Relaxed structures: I41/amd TiO2(101) on F-43m BN(110)

2 cells of TiO2(101) on 4 of BN(110), with [010] along [001]; the film is strained by −0.3% and −4.6% in the plane and +2.9% along its normal. The learned potential PET-MAD placed the film on the substrate, for up to three pairs of terminations. DFT then relaxed up to 6 Å on each side of the interface, with the rest of the substrate held and the rest of the film rigid, and the same atoms of each slab alone.

The strained slab of I41/amd TiO2(101) alone (48 O and 24 Ti atoms), relaxed in r2SCAN+rVV10:
72
Lattice="0 3.6106 0 -10.2122 0 0 0 0 33.6" pbc="T T F"
O -2.825 1.581 6.634
O -7.931 3.386 6.634
O -10.152 1.58 7.108
O -5.045 3.385 7.108
Ti -4.462 1.579 7.402
Ti -9.568 3.384 7.402
Ti -1.748 1.58 8.132
Ti -6.854 3.385 8.133
O -6.363 1.58 8.197
O -1.257 3.385 8.197
O -3.581 1.577 8.966
O -8.687 3.382 8.967
O -1.406 1.581 10.202
O -6.513 3.386 10.202
Ti -3.154 1.576 10.926
Ti -8.26 3.382 10.926
O -8.754 1.576 10.981
O -3.648 3.382 10.981
O -5.032 1.578 11.779
O -10.138 3.383 11.779
Ti -0.397 1.577 11.862
Ti -5.503 3.383 11.862
O -2.181 1.563 12.559
O -7.287 3.369 12.559
O -0.01 1.59 13.804
O -5.116 3.395 13.804
Ti -1.796 1.576 14.497
Ti -6.902 3.382 14.497
O -7.354 1.578 14.625
O -2.248 3.383 14.625
O -3.655 1.577 15.353
O -8.761 3.382 15.353
Ti -9.215 1.577 15.48
Ti -4.108 3.383 15.48
O -0.786 1.563 16.177
O -5.892 3.369 16.177
O -8.828 1.59 17.422
O -3.721 3.395 17.422
Ti -0.401 1.576 18.115
Ti -5.507 3.382 18.115
O -5.959 1.578 18.243
O -0.853 3.383 18.243
O -2.26 1.577 18.971
O -7.366 3.382 18.971
Ti -7.82 1.577 19.098
Ti -2.713 3.383 19.098
O -9.603 1.563 19.795
O -4.497 3.369 19.795
O -7.433 1.59 21.04
O -2.326 3.395 21.04
Ti -9.218 1.576 21.733
Ti -4.112 3.382 21.733
O -4.564 1.578 21.861
O -9.67 3.383 21.861
O -0.87 1.58 22.59
O -5.976 3.385 22.59
Ti -6.457 1.581 22.673
Ti -1.351 3.386 22.673
O -8.2 1.577 23.398
O -3.093 3.382 23.398
O -6.028 1.579 24.627
O -0.922 3.385 24.627
O -3.258 1.579 25.392
O -8.364 3.384 25.392
Ti -7.86 1.577 25.465
Ti -2.754 3.383 25.465
Ti -5.138 1.58 26.187
Ti -0.032 3.385 26.187
O -9.669 1.581 26.502
O -4.563 3.386 26.502
O -6.787 1.582 26.959
O -1.681 3.387 26.959
